Relaxed point defects in Zn2SeTe (R3m)

Each is one defect in a periodic cell, named by the atoms that it adds and removes. Nearby atoms may have rearranged, and its site needn't be the most stable one. Unless it was free, the lattice is the bulk crystal's, which may come from another functional.

One Se vacancy (Se11Te12Zn24, charge +2), loosely relaxed in r2SCAN:
47
Lattice="-8.343 2.4084 -6.8044 -2.0857 -8.4294 -6.8044 -10.4287 1.2042 6.8044" pbc="T T T"
Zn -10.413 -2.943 -10.248
Te -4.239 -7.178 -7.797
Te -14.61 -3.602 -7.789
Te -10.422 -3.639 -7.786
Te -6.234 -3.604 -7.801
Te -8.333 -0.091 -7.789
Zn -16.675 -4.86 -6.857
Zn -12.556 -4.804 -6.845
Zn -8.292 -4.792 -6.847
Zn -10.472 -1.217 -6.822
Se -16.61 -4.799 -4.407
Se -12.486 -4.843 -4.397
Se -8.315 -4.81 -4.404
Se -4.209 -4.789 -4.39
Se -10.461 -1.294 -4.382
Se -6.247 -1.255 -4.39
Se -18.716 -1.153 -4.404
Se -14.606 -1.21 -4.385
Se -12.604 2.412 -4.386
Zn -14.546 -6.019 -3.664
Zn -10.383 -6.002 -3.672
Zn -12.571 -2.476 -3.652
Zn -14.686 1.187 -3.651
Zn -6.285 -6.023 -3.593
Zn -16.657 -2.394 -3.611
Zn -8.348 -2.445 -3.592
Zn -4.163 -2.409 -3.638
Zn -11.022 0.854 -3.451
Zn -5.668 0.88 -3.445
Te -10.375 -5.992 -1.012
Te -12.506 -2.387 -1.012
Te -8.338 -2.424 -0.987
Te -4.175 -2.416 -1.003
Te -14.568 1.192 -1.01
Te -10.412 1.209 -0.99
Te -6.276 1.216 -0.981
Zn -14.559 -3.567 -0.031
Zn -10.456 -3.588 -0.049
Zn -6.258 -3.614 -0.02
Zn -16.618 0 -0.032
Zn -12.501 -0.001 0.008
Zn -8.351 -0.046 -0.041
Zn -4.2 -0.041 -0.022
Se -8.351 0.031 2.406
Se -12.507 -0.002 2.452
Zn -10.398 -1.167 3.148
Zn -10.439 1.196 6.103

One Se vacancy (Se11Te12Zn24, charge -2), loosely relaxed in r2SCAN:
47
Lattice="-8.343 2.4084 -6.8044 -2.0857 -8.4294 -6.8044 -10.4287 1.2042 6.8044" pbc="T T T"
Zn -11.163 -4.339 -10.466
Te -10.449 -3.595 -7.894
Te -6.259 -3.654 -7.847
Te -14.577 -3.617 -7.843
Te -3.956 -7.37 -7.651
Te -8.315 0.101 -7.747
Zn -8.399 -4.854 -6.912
Zn -16.651 -4.79 -6.813
Zn -12.471 -4.811 -6.794
Zn -10.376 -1.191 -6.844
Zn -7.869 2.079 -5.777
Se -16.564 -4.829 -4.357
Se -8.437 -4.797 -4.423
Se -4.266 -4.817 -4.43
Se -6.213 -1.282 -4.422
Se -14.556 -1.198 -4.399
Se -10.375 -1.041 -4.394
Se -12.486 -4.772 -4.342
Se -18.788 -1.254 -4.347
Zn -6.372 1.256 -4.015
Zn -6.363 -5.972 -3.719
Zn -16.695 -2.396 -3.699
Zn -8.374 -2.359 -3.715
Zn -4.156 -2.445 -3.672
Zn -12.399 -2.321 -3.652
Zn -14.627 1.204 -3.665
Zn -10.259 1.929 -3.709
Zn -14.54 -6.03 -3.503
Zn -10.463 -6.038 -3.547
Te -6.281 1.222 -1.219
Te -10.418 1.239 -1.053
Te -12.497 -2.419 -0.99
Te -8.344 -2.411 -1.028
Te -4.152 -2.394 -1.021
Te -14.59 1.208 -1.003
Te -10.488 -6.086 -0.872
Zn -4.168 0.089 -0.16
Zn -14.622 -3.709 -0.096
Zn -6.243 -3.609 -0.063
Zn -16.712 -0.046 -0.073
Zn -8.312 0.031 -0.09
Zn -10.399 -3.644 0.03
Zn -12.494 0.001 -0.049
Se -4.298 0.069 2.332
Se -12.483 0.005 2.422
Se -8.35 0.01 2.387
Zn -10.417 -1.278 3.167

One Se vacancy (Se11Te12Zn24, charge -1, atomic moments summing to 0.6 μB), relaxed in r2SCAN:
47
Lattice="-8.343 2.4084 -6.8044 -2.0857 -8.4294 -6.8044 -10.4287 1.2042 6.8044" pbc="T T T"
Zn -10.235 -6.153 -12.683
Zn -11.101 -4.475 -10.564
Te -10.449 -3.644 -7.969
Te -6.257 -3.652 -7.826
Te -14.588 -3.615 -7.833
Te -3.967 -7.344 -7.653
Te -8.305 0.136 -7.688
Zn -8.403 -4.845 -6.899
Zn -10.381 -1.212 -6.926
Zn -16.663 -4.79 -6.811
Zn -12.473 -4.794 -6.804
Se -4.227 -4.878 -4.412
Se -16.593 -4.808 -4.353
Se -8.44 -4.788 -4.408
Se -6.214 -1.251 -4.427
Se -14.554 -1.182 -4.398
Se -10.378 -1.051 -4.437
Se -12.493 -4.765 -4.345
Se -18.763 -1.198 -4.309
Zn -6.315 1.248 -3.965
Zn -10.318 1.533 -3.785
Zn -6.353 -5.968 -3.703
Zn -4.134 -2.452 -3.68
Zn -16.693 -2.361 -3.679
Zn -8.348 -2.357 -3.691
Zn -14.596 1.216 -3.653
Zn -12.446 -2.318 -3.626
Zn -14.539 -6.042 -3.529
Zn -10.475 -6.021 -3.521
Te -6.279 1.224 -1.197
Te -10.399 1.249 -1.078
Te -12.484 -2.415 -0.979
Te -8.342 -2.4 -1.022
Te -4.158 -2.396 -1.038
Te -14.581 1.214 -0.999
Te -10.51 -6.062 -0.81
Zn -4.166 0.076 -0.156
Zn -14.611 -3.68 -0.07
Zn -6.245 -3.607 -0.061
Zn -16.699 -0.042 -0.077
Zn -12.481 0.007 -0.057
Zn -8.313 0.032 -0.071
Zn -10.387 -3.609 0.07
Se -4.24 0.064 2.331
Se -12.465 0.01 2.418
Se -8.324 0.037 2.409
Zn -10.385 -1.227 3.188

One Te vacancy (Se12Te11Zn24, charge +2), relaxed in r2SCAN:
47
Lattice="-8.343 2.4084 -6.8044 -2.0857 -8.4294 -6.8044 -10.4287 1.2042 6.8044" pbc="T T T"
Se -10.413 -6.007 -11.114
Zn -10.481 -3.586 -10.418
Te -4.126 -7.171 -7.817
Te -14.648 -3.554 -7.835
Te -10.431 -3.599 -7.79
Te -6.258 -3.611 -7.805
Te -8.276 0.009 -7.818
Zn -12.553 -4.794 -6.882
Zn -8.345 -4.822 -6.869
Zn -10.408 -1.189 -6.851
Zn -4.198 -4.787 -6.784
Zn -14.541 -1.176 -6.777
Zn -6.242 -1.24 -6.783
Zn -16.292 -5.047 -6.631
Zn -8.733 2.18 -6.623
Se -12.538 -4.808 -4.402
Se -8.353 -4.821 -4.397
Se -4.198 -4.817 -4.36
Se -14.572 -1.189 -4.351
Se -10.42 -1.174 -4.398
Se -6.276 -1.228 -4.36
Se -12.497 2.409 -4.404
Se -16.698 -4.815 -4.314
Se -18.773 -1.21 -4.315
Zn -10.445 -6.029 -4.25
Zn -6.273 -6.061 -3.688
Zn -12.466 -2.386 -3.681
Zn -8.39 -2.399 -3.685
Zn -14.559 1.233 -3.679
Zn -14.596 -6.077 -3.649
Zn -16.641 -2.384 -3.631
Zn -4.196 -2.418 -3.629
Zn -6.272 1.145 -3.622
Zn -10.444 1.21 -3.606
Te -8.307 -2.479 -1.027
Te -12.54 -2.443 -1.028
Te -4.146 -2.389 -1.002
Te -14.636 1.205 -1.025
Te -10.437 1.202 -0.986
Te -6.254 1.192 -0.994
Zn -12.529 -0.012 -0.055
Zn -8.344 -0.044 -0.077
Zn -4.151 0.017 -0.054
Zn -10.431 -3.141 0.174
Se -12.544 -0.015 2.404
Se -8.347 -0.021 2.402
Zn -10.475 -1.166 3.152

One Te vacancy (Se12Te11Zn24, charge -2), loosely relaxed in r2SCAN:
47
Lattice="-8.343 2.4084 -6.8044 -2.0857 -8.4294 -6.8044 -10.4287 1.2042 6.8044" pbc="T T T"
Se -10.386 -5.97 -11.157
Zn -10.402 -3.602 -10.36
Zn -17.521 -4.387 -7.905
Te -4.035 -7.209 -7.782
Te -14.763 -3.695 -7.761
Te -6.302 -3.588 -7.794
Te -10.472 -3.518 -7.707
Te -8.253 0.365 -7.731
Zn -8.4 -4.874 -6.874
Zn -10.306 -1.034 -6.818
Zn -12.591 -4.795 -6.714
Se -16.733 -4.796 -4.509
Se -8.282 -4.844 -4.424
Se -4.145 -4.806 -4.38
Se -14.579 -1.279 -4.385
Se -10.404 -1.189 -4.356
Se -6.274 -1.201 -4.38
Se -12.497 2.395 -4.362
Se -12.432 -4.895 -4.267
Se -18.781 -1.194 -4.306
Zn -14.667 -5.912 -3.652
Zn -4.174 -2.387 -3.66
Zn -6.206 -6.003 -3.591
Zn -16.721 -2.495 -3.636
Zn -12.514 -2.49 -3.597
Zn -8.332 -2.458 -3.615
Zn -14.609 1.093 -3.605
Zn -10.384 1.232 -3.633
Zn -6.199 1.254 -3.641
Zn -10.057 -6.343 -3.317
Te -8.522 -2.7 -0.965
Te -4.175 -2.406 -0.989
Te -6.261 1.104 -0.982
Te -10.404 1.228 -0.976
Te -14.626 1.326 -0.991
Te -12.456 -2.427 -0.944
Zn -6.277 -3.674 -0.058
Zn -14.62 -3.572 -0.065
Zn -8.404 -0.216 -0.111
Zn -16.722 0.064 -0.083
Zn -11.903 -6.474 -0.007
Zn -10.673 -4.306 0.019
Zn -12.556 0.029 -0.04
Zn -4.079 0.025 -0.012
Se -8.323 -0.149 2.335
Se -12.523 0.034 2.436
Zn -10.43 -1.204 3.238

One Te vacancy (Se12Te11Zn24, charge +1, atomic moments summing to 0.6 μB), relaxed in r2SCAN:
47
Lattice="-8.343 2.4084 -6.8044 -2.0857 -8.4294 -6.8044 -10.4287 1.2042 6.8044" pbc="T T T"
Se -10.417 -6.01 -11.101
Zn -10.474 -3.589 -10.428
Te -4.129 -7.174 -7.819
Te -14.639 -3.553 -7.836
Te -10.43 -3.605 -7.788
Te -6.254 -3.608 -7.797
Te -8.278 0.007 -7.816
Zn -12.55 -4.798 -6.868
Zn -8.342 -4.818 -6.852
Zn -4.19 -4.787 -6.78
Zn -14.543 -1.174 -6.773
Zn -10.407 -1.193 -6.846
Zn -6.238 -1.234 -6.774
Zn -16.259 -5.052 -6.616
Zn -8.768 2.161 -6.601
Se -12.549 -4.813 -4.396
Se -8.335 -4.814 -4.388
Se -4.187 -4.816 -4.359
Se -14.572 -1.186 -4.352
Se -10.422 -1.18 -4.395
Se -6.267 -1.221 -4.355
Se -12.5 2.408 -4.399
Zn -10.441 -6.033 -4.311
Se -16.712 -4.805 -4.314
Se -18.772 -1.224 -4.315
Zn -14.61 -6.065 -3.669
Zn -6.266 -6.055 -3.699
Zn -12.472 -2.397 -3.699
Zn -8.38 -2.402 -3.699
Zn -14.574 1.237 -3.695
Zn -16.638 -2.381 -3.636
Zn -4.195 -2.423 -3.637
Zn -10.449 1.203 -3.622
Zn -6.27 1.15 -3.628
Te -8.307 -2.472 -1.029
Te -12.534 -2.441 -1.03
Te -4.144 -2.388 -0.999
Te -14.634 1.212 -1.025
Te -10.438 1.202 -0.99
Te -6.256 1.198 -0.988
Zn -8.344 -0.037 -0.064
Zn -12.531 -0.011 -0.045
Zn -4.153 0.02 -0.046
Zn -10.426 -3.117 0.186
Se -12.55 -0.015 2.413
Se -8.361 -0.034 2.408
Zn -10.479 -1.181 3.138

One Te vacancy (Se12Te11Zn24, charge -1, atomic moments summing to 0.6 μB), relaxed in r2SCAN:
47
Lattice="-8.343 2.4084 -6.8044 -2.0857 -8.4294 -6.8044 -10.4287 1.2042 6.8044" pbc="T T T"
Se -10.331 -5.974 -11.205
Zn -10.416 -3.622 -10.377
Te -3.99 -7.225 -7.777
Zn -17.594 -4.319 -7.826
Te -14.828 -3.667 -7.759
Te -6.315 -3.603 -7.772
Te -8.256 0.286 -7.769
Te -10.494 -3.532 -7.723
Zn -8.426 -4.87 -6.843
Zn -12.621 -4.805 -6.752
Zn -14.613 -1.247 -6.831
Zn -10.332 -1.061 -6.816
Se -16.698 -4.814 -4.485
Se -8.313 -4.842 -4.373
Se -4.154 -4.812 -4.372
Se -14.563 -1.275 -4.357
Se -10.391 -1.182 -4.357
Se -6.268 -1.204 -4.377
Se -12.476 2.4 -4.355
Se -12.423 -4.891 -4.276
Se -18.771 -1.259 -4.343
Zn -4.179 -2.395 -3.655
Zn -10.352 1.243 -3.664
Zn -14.662 -5.962 -3.633
Zn -6.208 -6.012 -3.587
Zn -16.692 -2.519 -3.617
Zn -12.48 -2.459 -3.58
Zn -8.325 -2.432 -3.598
Zn -14.578 1.107 -3.594
Zn -6.168 1.241 -3.623
Zn -10.271 -6.174 -3.493
Te -4.176 -2.406 -0.988
Te -6.238 1.117 -0.962
Te -10.399 1.229 -0.998
Te -14.651 1.376 -0.991
Te -8.495 -2.643 -0.943
Te -12.459 -2.452 -0.932
Zn -11.906 -6.669 -0.089
Zn -14.634 -3.594 -0.051
Zn -8.386 -0.153 -0.061
Zn -16.698 0.048 -0.073
Zn -10.601 -4.25 -0.009
Zn -4.06 0.012 0.001
Zn -12.554 0.051 -0.049
Se -8.319 -0.099 2.401
Se -12.517 0.015 2.423
Zn -10.438 -1.233 3.189

One Te vacancy (Se12Te11Zn24, charge -3, atomic moments summing to 0.5 μB), relaxed in r2SCAN:
47
Lattice="-8.343 2.4084 -6.8044 -2.0857 -8.4294 -6.8044 -10.4287 1.2042 6.8044" pbc="T T T"
Se -10.363 -5.996 -11.094
Zn -10.372 -3.599 -10.379
Zn -17.862 -4.419 -7.893
Te -14.854 -3.699 -7.772
Te -6.265 -3.588 -7.801
Te -3.931 -7.26 -7.718
Te -10.487 -3.545 -7.73
Te -8.28 0.283 -7.724
Zn -8.377 -4.856 -6.897
Zn -12.661 -4.777 -6.776
Zn -10.327 -1.081 -6.832
Se -8.252 -4.795 -4.468
Se -16.657 -4.83 -4.418
Se -4.132 -4.809 -4.374
Se -14.585 -1.253 -4.405
Se -10.4 -1.189 -4.362
Se -6.235 -1.192 -4.383
Se -12.487 2.406 -4.363
Se -12.452 -4.861 -4.32
Se -18.758 -1.214 -4.346
Zn -4.138 -2.387 -3.655
Zn -6.224 -5.983 -3.583
Zn -14.625 -5.942 -3.565
Zn -16.702 -2.501 -3.641
Zn -12.528 -2.467 -3.606
Zn -8.297 -2.446 -3.628
Zn -14.633 1.127 -3.609
Zn -10.393 1.227 -3.615
Zn -6.149 1.248 -3.606
Zn -10.2 -6.128 -3.308
Te -8.526 -2.661 -0.993
Te -12.467 -2.406 -0.957
Te -4.183 -2.405 -0.987
Te -6.229 1.105 -0.957
Te -10.412 1.218 -0.967
Te -14.639 1.382 -0.996
Zn -10.724 -4.34 -0.085
Zn -6.3 -3.682 -0.085
Zn -14.596 -3.607 -0.065
Zn -8.392 -0.209 -0.093
Zn -12.599 0.041 -0.055
Zn -16.687 0.066 -0.088
Zn -4.031 0.033 -0.011
Zn -11.753 -6.614 0.09
Se -8.334 -0.111 2.333
Se -12.489 0.019 2.438
Zn -10.388 -1.241 3.233

One interstitial Se atom (Se13Te12Zn24, charge -2), loosely relaxed in r2SCAN:
49
Lattice="-8.343 2.4084 -6.8044 -2.0857 -8.4294 -6.8044 -10.4287 1.2042 6.8044" pbc="T T T"
Se -10.366 -5.844 -11.183
Zn -10.514 -3.264 -10.432
Te -10.446 -3.582 -7.788
Te -8.308 0.032 -7.758
Te -4.184 -7.2 -7.75
Te -14.68 -3.657 -7.742
Te -6.239 -3.631 -7.744
Zn -16.747 -4.857 -6.77
Zn -12.53 -4.806 -6.779
Zn -8.377 -4.799 -6.825
Zn -10.412 -1.178 -6.831
Zn -6.262 -1.223 -6.783
Zn -14.623 -1.25 -6.733
Zn -4.204 -4.823 -6.643
Se -8.551 -4.793 -4.372
Se -18.353 -1.313 -4.355
Se -10.318 -1.082 -4.374
Se -12.57 2.254 -4.363
Se -4.751 -5.218 -4.304
Se -16.722 -4.865 -4.327
Se -12.474 -4.531 -4.333
Se -14.471 -1.26 -4.294
Se -6.25 -1.235 -4.329
Zn -10.596 -6.034 -3.671
Zn -10.299 1.341 -3.685
Zn -6.733 -6.266 -3.597
Zn -14.569 -5.755 -3.566
Zn -16.471 -2.51 -3.586
Zn -8.337 -2.39 -3.62
Zn -14.621 1.118 -3.607
Zn -6.318 1.221 -3.608
Zn -4.49 -2.846 -3.522
Zn -12.314 -2.25 -3.504
Te -10.362 1.268 -1.102
Te -10.434 -6.003 -1.013
Te -8.312 -2.391 -0.975
Te -6.263 1.212 -0.97
Te -12.485 -2.389 -0.878
Te -4.225 -2.438 -0.918
Te -14.578 1.161 -0.934
Zn -12.504 -7.189 -0.007
Zn -8.362 0.024 0.023
Zn -4.195 -0.016 -0.008
Zn -10.364 -3.621 0.07
Zn -12.434 0.056 0.059
Se -11.629 0.792 2.167
Se -8.248 -0.018 2.463
Se -12.702 -2.13 2.642
Zn -10.492 -1.247 3.183

One interstitial Se atom (Se13Te12Zn24, charge -1, atomic moments summing to 0.7 μB), loosely relaxed in r2SCAN:
49
Lattice="-8.343 2.4084 -6.8044 -2.0857 -8.4294 -6.8044 -10.4287 1.2042 6.8044" pbc="T T T"
Se -10.366 -5.86 -11.175
Zn -10.449 -3.195 -10.434
Te -4.176 -7.224 -7.761
Te -10.433 -3.557 -7.8
Te -14.658 -3.65 -7.737
Te -6.256 -3.63 -7.745
Te -8.314 0.03 -7.747
Zn -16.726 -4.852 -6.767
Zn -12.513 -4.793 -6.816
Zn -8.382 -4.8 -6.817
Zn -10.43 -1.169 -6.82
Zn -6.267 -1.231 -6.773
Zn -4.214 -4.836 -6.712
Zn -14.658 -1.257 -6.705
Se -8.462 -4.817 -4.361
Se -12.444 -4.639 -4.358
Se -18.489 -1.305 -4.363
Se -10.375 -1.118 -4.361
Se -12.543 2.272 -4.354
Se -4.582 -5.154 -4.321
Se -16.708 -4.877 -4.325
Se -14.547 -1.278 -4.274
Se -6.327 -1.22 -4.323
Zn -10.297 1.312 -3.707
Zn -6.584 -6.246 -3.578
Zn -10.501 -6.048 -3.642
Zn -14.552 -5.797 -3.565
Zn -16.566 -2.519 -3.578
Zn -8.393 -2.411 -3.61
Zn -14.582 1.109 -3.585
Zn -6.325 1.226 -3.604
Zn -4.598 -2.751 -3.466
Zn -12.392 -2.318 -3.536
Te -10.326 1.274 -1.109
Te -10.421 -6.012 -0.997
Te -8.328 -2.4 -0.964
Te -6.256 1.216 -0.966
Te -12.512 -2.4 -0.903
Te -4.265 -2.44 -0.872
Te -14.591 1.168 -0.928
Zn -12.407 0.076 -0.085
Zn -12.494 -7.189 0.009
Zn -10.397 -3.616 0.024
Zn -8.339 0.008 0.018
Zn -4.195 -0.007 0.001
Se -11.712 0.651 2.16
Se -8.217 -0.033 2.463
Se -12.788 -1.844 2.676
Zn -10.33 -1.278 3.217

One interstitial Te atom (Se12Te13Zn24, charge -2), loosely relaxed in r2SCAN:
49
Lattice="-8.343 2.4084 -6.8044 -2.0857 -8.4294 -6.8044 -10.4287 1.2042 6.8044" pbc="T T T"
Se -10.497 -6.061 -11.129
Zn -10.14 -3.721 -10.387
Te -4.196 -7.185 -7.784
Te -14.6 -3.654 -7.843
Te -8.317 -0.035 -7.822
Te -8.32 -7.097 -7.735
Te -10.286 -3.683 -7.738
Zn -12.477 -4.817 -6.871
Zn -10.428 -1.24 -6.91
Zn -16.692 -4.814 -6.831
Zn -8.457 2.345 -6.753
Zn -8.123 -4.715 -6.509
Se -14.431 -1.151 -4.571
Se -3.368 -4.641 -4.501
Te -6.416 -3.859 -4.503
Se -10.387 -1.247 -4.453
Se -12.753 -4.811 -4.42
Se -16.662 -4.643 -4.402
Se -18.562 -1.314 -4.433
Se -5.939 -0.704 -4.435
Se -12.549 2.381 -4.423
Se -9.217 -5.342 -4.247
Zn -4.096 -2.3 -3.805
Zn -8.659 -2.93 -3.674
Zn -12.45 -2.405 -3.736
Zn -16.416 -2.27 -3.739
Zn -14.585 1.167 -3.709
Zn -6.951 -6.179 -3.604
Zn -14.751 -5.997 -3.641
Zn -10.47 1.152 -3.631
Zn -6.194 1.477 -3.598
Zn -11.105 -6.448 -3.489
Te -16.526 -2.312 -1.169
Te -12.419 -2.38 -1.122
Te -8.338 -2.421 -1.072
Te -4.11 -2.387 -1.128
Te -14.533 1.237 -1.08
Te -10.399 1.196 -1.015
Te -10.549 -6.111 -0.909
Zn -6.206 -3.607 -0.235
Zn -10.405 -3.641 -0.064
Zn -12.49 -0.006 -0.059
Zn -8.297 -0.012 -0.067
Zn -4.201 -0.016 -0.076
Zn -14.49 -3.541 -0.007
Zn -16.589 0.06 0.006
Se -8.449 -0.255 2.382
Se -12.393 0.082 2.382
Zn -10.498 -1.393 3.126

One interstitial Te atom (Se12Te13Zn24, charge -1, atomic moments summing to 0.7 μB), loosely relaxed in r2SCAN:
49
Lattice="-8.343 2.4084 -6.8044 -2.0857 -8.4294 -6.8044 -10.4287 1.2042 6.8044" pbc="T T T"
Se -10.537 -6.016 -11.185
Zn -10.205 -3.71 -10.411
Te -8.359 0.003 -7.872
Te -4.219 -7.184 -7.769
Te -10.438 -3.632 -7.806
Te -6.269 -3.594 -7.839
Te -14.714 -3.713 -7.712
Zn -12.55 -4.846 -6.865
Zn -10.41 -1.207 -6.88
Zn -16.806 -4.871 -6.747
Zn -8.368 -4.843 -6.741
Se -3.064 -4.402 -4.72
Se -10.271 -1.252 -4.451
Se -14.505 -1.233 -4.479
Se -12.663 -4.787 -4.415
Se -18.575 -1.258 -4.443
Se -6.219 -0.864 -4.428
Se -12.598 2.261 -4.393
Se -8.89 -5.068 -4.35
Se -16.745 -4.75 -4.327
Te -5.867 -4.205 -4.256
Zn -12.376 -2.364 -3.785
Zn -8.074 -2.581 -3.721
Zn -4.139 -2.187 -3.656
Zn -14.669 1.097 -3.68
Zn -10.462 1.107 -3.653
Zn -10.837 -6.251 -3.621
Zn -14.689 -5.944 -3.626
Zn -16.54 -2.355 -3.649
Zn -6.33 1.392 -3.631
Zn -6.857 -6.381 -3.475
Te -12.435 -2.354 -1.193
Te -8.331 -2.442 -1.076
Te -10.523 -6.065 -0.986
Te -4.146 -2.393 -1.027
Te -14.613 1.192 -1.034
Te -10.43 1.189 -1.027
Te -6.296 1.217 -0.991
Zn -10.441 -3.622 -0.092
Zn -6.254 -3.638 -0.137
Zn -14.518 -3.533 -0.111
Zn -8.36 -0.056 -0.069
Zn -12.525 -0.006 -0.061
Zn -16.707 0.027 -0.038
Zn -4.222 0.004 -0.037
Zn -0.084 -0.022 -0.018
Se -8.431 -0.149 2.379
Se -12.461 0.155 2.389
Zn -10.509 -1.297 3.089

One interstitial Zn atom (Se12Te12Zn25, charge +2), relaxed in r2SCAN:
49
Lattice="-8.343 2.4084 -6.8044 -2.0857 -8.4294 -6.8044 -10.4287 1.2042 6.8044" pbc="T T T"
Se -10.441 -6.056 -11.205
Zn -10.416 -3.664 -10.466
Te -4.176 -7.163 -7.815
Te -10.418 -3.658 -7.829
Te -6.285 -3.659 -7.824
Te -14.581 -3.645 -7.827
Te -8.267 -0.088 -7.805
Zn -8.366 -4.866 -6.814
Zn -20.805 -4.818 -6.83
Zn -16.677 -4.815 -6.843
Zn -12.509 -4.83 -6.837
Zn -14.768 -1.329 -6.754
Zn -10.414 -1.316 -6.789
Se -8.355 -4.852 -4.383
Se -4.179 -4.872 -4.363
Se -16.71 -4.827 -4.402
Se -12.496 -4.834 -4.396
Se -18.763 -1.266 -4.399
Se -14.594 -1.227 -4.353
Se -10.432 -1.233 -4.369
Se -6.282 -1.224 -4.362
Se -12.512 2.376 -4.378
Zn -10.428 -6.056 -3.662
Zn -6.299 -6.06 -3.668
Zn -14.607 -5.928 -3.74
Zn -8.367 -2.467 -3.66
Zn -4.274 -2.498 -3.68
Zn -16.673 -2.437 -3.665
Zn -12.517 -2.444 -3.663
Zn -14.6 1.183 -3.663
Zn -10.431 1.173 -3.651
Zn -6.272 1.199 -3.659
Zn -2.066 -1.229 -1.871
Te -10.415 -6.044 -1.031
Te -4.213 -2.469 -0.978
Te -12.49 -2.445 -1.007
Te -8.341 -2.419 -1.016
Te -14.6 1.209 -1.007
Te -10.399 1.202 -1.009
Te -6.271 1.186 -1.024
Zn -12.498 -0.009 -0.204
Zn -10.407 -3.654 -0.039
Zn -14.601 -3.448 0.043
Zn -16.518 -0.13 0.044
Zn -8.338 -0.026 -0.037
Zn -4.232 0.019 -0.001
Se -12.509 -0.033 2.436
Se -8.322 -0.024 2.404
Zn -10.327 -1.299 3.07

Se in place of one Zn atom (Se13Te12Zn23, charge +2), relaxed in r2SCAN:
48
Lattice="-8.343 2.4084 -6.8044 -2.0857 -8.4294 -6.8044 -10.4287 1.2042 6.8044" pbc="T T T"
Se -10.43 -6.02 -10.892
Zn -10.443 -3.572 -10.397
Te -4.259 -7.174 -7.885
Te -8.35 -0.107 -7.888
Te -14.621 -3.6 -7.811
Te -10.412 -3.553 -7.765
Te -6.269 -3.615 -7.797
Zn -16.642 -4.863 -6.797
Zn -12.527 -4.791 -6.846
Zn -8.36 -4.823 -6.833
Zn -10.508 -1.172 -6.742
Se -16.695 -4.813 -4.37
Se -12.519 -4.796 -4.394
Se -8.345 -4.818 -4.391
Se -4.18 -4.825 -4.352
Se -18.776 -1.216 -4.367
Se -14.604 -1.207 -4.371
Se -10.435 -1.193 -4.332
Se -6.272 -1.208 -4.349
Se -12.504 2.399 -4.329
Zn -14.586 -6.027 -3.803
Zn -10.439 -6.03 -3.829
Zn -6.276 -6.026 -3.652
Zn -14.595 1.186 -3.651
Zn -16.671 -2.4 -3.643
Zn -12.53 -2.397 -3.647
Zn -8.362 -2.422 -3.645
Zn -4.198 -2.424 -3.639
Zn -10.464 1.179 -3.551
Zn -6.225 1.174 -3.6
Te -10.32 -5.955 -1.12
Te -12.517 -2.401 -1.002
Te -8.343 -2.43 -1.002
Te -4.191 -2.409 -0.999
Te -14.594 1.204 -1.003
Te -6.204 1.195 -0.967
Te -10.419 1.213 -0.94
Se -12.481 -7.21 -0.14
Zn -6.269 -3.617 -0.009
Zn -14.579 -3.539 0.032
Zn -10.452 -3.546 0.01
Zn -16.616 -0.015 0.033
Zn -12.517 0.003 -0.015
Zn -8.328 -0.019 -0.047
Zn -4.186 -0.068 0.065
Se -12.539 -0.012 2.429
Se -8.328 -0.016 2.405
Zn -10.428 -1.19 2.999

Se in place of one Zn atom (Se13Te12Zn23, charge +1, atomic moments summing to 0.6 μB), loosely relaxed in r2SCAN:
48
Lattice="-8.343 2.4084 -6.8044 -2.0857 -8.4294 -6.8044 -10.4287 1.2042 6.8044" pbc="T T T"
Se -10.444 -6.025 -10.981
Zn -10.442 -3.659 -10.395
Te -4.36 -7.171 -7.894
Te -8.393 -0.192 -7.896
Te -14.578 -3.612 -7.793
Te -10.411 -3.571 -7.755
Te -6.238 -3.598 -7.801
Zn -8.33 -4.811 -6.85
Zn -16.627 -4.85 -6.797
Zn -12.497 -4.813 -6.807
Zn -10.528 -1.209 -6.704
Se -16.731 -4.806 -4.379
Se -12.525 -4.814 -4.356
Se -8.301 -4.793 -4.413
Se -18.785 -1.243 -4.38
Se -14.6 -1.201 -4.368
Se -4.165 -4.829 -4.343
Se -10.435 -1.186 -4.299
Se -6.267 -1.195 -4.342
Se -12.501 2.393 -4.296
Zn -14.638 -6.015 -3.76
Zn -10.393 -5.996 -3.792
Zn -16.676 -2.4 -3.65
Zn -6.261 -6.022 -3.643
Zn -12.526 -2.403 -3.639
Zn -8.347 -2.413 -3.64
Zn -4.196 -2.423 -3.632
Zn -14.604 1.196 -3.637
Zn -6.312 1.215 -3.598
Zn -10.393 1.221 -3.54
Te -10.194 -5.883 -1.151
Te -12.519 -2.41 -0.99
Te -8.333 -2.385 -0.987
Te -4.187 -2.415 -0.982
Te -14.605 1.207 -0.987
Te -6.212 1.197 -0.954
Te -10.436 1.202 -0.916
Zn -14.578 -3.571 0.037
Zn -6.274 -3.619 -0.01
Zn -10.434 -3.539 0.006
Zn -16.642 0.001 0.039
Zn -12.529 -0.007 0.005
Zn -8.331 0.018 -0.005
Zn -4.223 -0.081 0.103
Se -12.538 -0.012 2.449
Se -8.347 -0.005 2.446
Zn -10.442 -1.237 3.043
Se -10.395 1.222 6.2
